Relaxed surfaces of SrMn3O4 (P63mc)

Miller indices refer to the conventional cell with roughly a = 7.1 Å, c = 5.5 Å. A slab's termination, or an adsorbate's site, needn't be the most stable one. Unless it was free, the lattice is the bulk crystal's, which may come from another functional.

A (10-10) slab (12 Mn, 16 O and 4 Sr atoms), relaxed in r2SCAN+U:
32
Lattice="5.4971 0 0 0 7.1793 0 0 0 25.4525" pbc="T T F"
O 3.445 0 7.746
Sr 0.046 3.59 7.681
O 3.187 3.59 8.042
Mn 5.281 0 8.301
Mn 2.787 1.686 8.648
Mn 2.787 5.493 8.648
O 0.732 1.673 8.839
O 0.732 5.506 8.839
O 3.547 1.547 10.601
O 3.547 5.633 10.601
Mn 0.05 1.739 10.805
Mn 0.05 5.44 10.805
Sr 2.848 3.59 11.547
O 0.749 0 11.603
Mn 2.788 0 11.671
O 0.351 3.59 11.694
O 3.1 0 13.758
Mn 0.039 3.59 13.782
O 3.497 3.59 13.85
Sr 0.099 0 13.905
Mn 2.799 1.851 14.648
Mn 2.799 5.329 14.648
O 0.798 2.043 14.851
O 0.798 5.136 14.851
O 3.481 1.916 16.614
O 3.481 5.263 16.614
Mn 0.038 1.903 16.804
Mn 0.038 5.276 16.804
Mn 2.532 3.59 17.151
O 0.438 0 17.41
O 0.696 3.59 17.706
Sr 2.795 0 17.771

A (11-20) slab (24 Mn, 32 O and 8 Sr atoms), relaxed in r2SCAN+U:
64
Lattice="5.4971 0 0 0 12.1278 0 0 0 29.5714" pbc="T T F"
O 3.571 4.979 7.865
O 0.822 7.151 7.865
Mn 5.444 5.42 8.088
Mn 2.695 6.71 8.087
Sr 0.115 1.819 9.266
Sr 2.863 10.31 9.265
Mn 2.825 3.889 9.431
O 0.751 4.087 9.417
O 3.499 8.042 9.417
Mn 0.076 8.24 9.431
O 3.19 1.884 9.525
O 0.441 10.245 9.524
O 3.488 5.18 10.951
O 0.739 6.949 10.952
Mn 0.018 5.031 11.128
Mn 2.766 7.099 11.128
O 0.706 0.974 11.343
Mn 2.77 0.985 11.32
Mn 0.022 11.144 11.32
O 3.454 11.155 11.342
O 3.479 1.857 13.027
Mn 0.007 2.002 12.974
O 0.296 4.104 12.991
Sr 2.801 4.11 12.97
Sr 0.052 8.018 12.971
O 3.045 8.025 12.992
Mn 2.756 10.127 12.974
O 0.731 10.272 13.027
O 0.718 0.934 14.58
O 3.467 11.194 14.58
Mn 2.744 0.979 14.704
Mn 5.492 11.149 14.704
Mn 5.492 5.085 14.868
Mn 2.744 7.042 14.868
O 3.467 5.13 14.992
O 0.718 6.998 14.992
O 0.731 4.207 16.544
O 3.479 7.92 16.544
Sr 0.052 1.954 16.601
O 3.045 1.96 16.58
Mn 2.756 4.062 16.597
Mn 0.007 8.065 16.597
O 0.296 10.167 16.58
Sr 2.801 10.173 16.601
O 3.454 5.089 18.229
O 0.706 7.037 18.229
Mn 0.022 5.078 18.251
Mn 2.77 7.048 18.251
Mn 2.766 1.033 18.444
Mn 0.018 11.093 18.444
O 0.739 0.884 18.62
O 3.487 11.243 18.62
O 0.442 4.18 20.047
O 3.19 7.946 20.048
Mn 0.077 2.175 20.141
Mn 2.825 9.951 20.14
O 3.499 1.977 20.154
O 0.75 10.15 20.154
Sr 2.863 4.245 20.306
Sr 0.115 7.882 20.306
Mn 2.695 0.644 21.483
Mn 5.443 11.482 21.484
O 0.822 1.085 21.706
O 3.57 11.041 21.707

A (21-30) slab (36 Mn, 48 O and 12 Sr atoms), relaxed in r2SCAN+U:
96
Lattice="5.4971 0 0 0 18.795 0 0 0 30.6924" pbc="T T F"
O 0.802 0.169 8.003
Mn 2.688 0.506 8.321
O 3.546 2.265 8.484
Mn 5.424 1.813 8.621
Mn 0.082 17.531 9.216
Sr 2.821 15.478 9.298
O 3.532 17.743 9.31
O 0.364 15.509 9.576
O 0.695 11.587 10.075
O 0.736 2.769 10.233
Mn 2.806 2.982 10.248
Mn 0.074 13.5 10.255
Mn 2.597 11.717 10.448
O 3.517 13.506 10.397
Sr 0.141 5.104 10.477
O 3.147 5.026 10.692
Sr 2.89 7.863 10.989
O 0.788 18.337 11.05
O 0.369 7.941 11.171
Mn 2.809 18.206 11.217
Mn 0.04 10.062 11.295
O 3.464 1.341 11.431
O 3.458 10.15 11.389
Mn 0.015 1.344 11.63
Sr 0.125 16.25 12.12
O 0.847 13.962 12.16
O 3.046 16.29 12.165
Mn 2.84 14.169 12.264
O 0.742 5.236 12.712
Mn 2.783 5.201 12.745
O 3.477 7.115 13.131
Mn 0.04 7.155 13.064
O 0.757 10.829 13.108
Mn 2.775 10.66 13.286
O 3.485 12.613 13.374
Mn 0.014 12.715 13.481
O 0.295 1.774 13.674
Sr 2.803 1.787 13.68
Mn 0.028 3.872 13.992
O 3.522 3.98 14.153
Mn 2.725 16.85 14.295
O 0.694 16.813 14.393
Mn 0.027 18.718 14.676
O 3.5 18.649 14.853
O 0.686 7.554 14.968
Mn 2.731 7.687 14.951
Sr 0.045 9.827 15.138
O 3.034 9.801 15.158
O 0.285 13.309 15.535
Sr 2.793 13.282 15.554
Mn 5.479 15.422 15.742
O 3.434 15.556 15.724
O 0.751 4.461 15.839
Mn 2.775 4.391 16.016
O 3.443 6.296 16.299
Mn 5.473 6.259 16.397
O 0.773 0.334 16.54
Mn 2.777 0.442 16.7
Sr 0.054 2.527 17.013
O 3.044 2.54 17.018
Mn 2.763 10.395 17.212
O 0.737 10.496 17.319
Mn 0.026 12.449 17.407
O 3.506 12.28 17.584
O 0.729 15.995 17.561
Mn 2.788 15.954 17.629
Mn 0.034 17.908 17.947
O 3.49 17.873 17.98
Mn 0.091 8.94 18.428
O 0.297 6.819 18.527
O 3.595 9.148 18.532
Sr 2.874 6.859 18.572
Mn 2.764 2.97 19.062
O 0.716 2.973 19.262
O 0.71 12.959 19.303
Mn 2.789 13.047 19.398
Mn 0.061 4.903 19.476
O 3.117 15.168 19.521
O 3.537 4.772 19.642
Sr 0.141 15.247 19.703
O 0.398 18.083 20.001
Mn 5.345 11.392 20.245
Sr 2.889 18.005 20.215
O 0.768 9.603 20.295
Mn 0.058 1.333 20.444
Mn 2.822 9.61 20.437
O 3.485 1.545 20.459
O 3.444 11.522 20.617
O 3.113 7.6 21.116
O 0.784 5.366 21.382
Sr 0.072 7.631 21.394
Mn 2.83 5.578 21.476
Mn 2.676 2.502 22.072
O 0.798 2.049 22.208
Mn 5.437 3.808 22.372
O 3.55 4.145 22.689
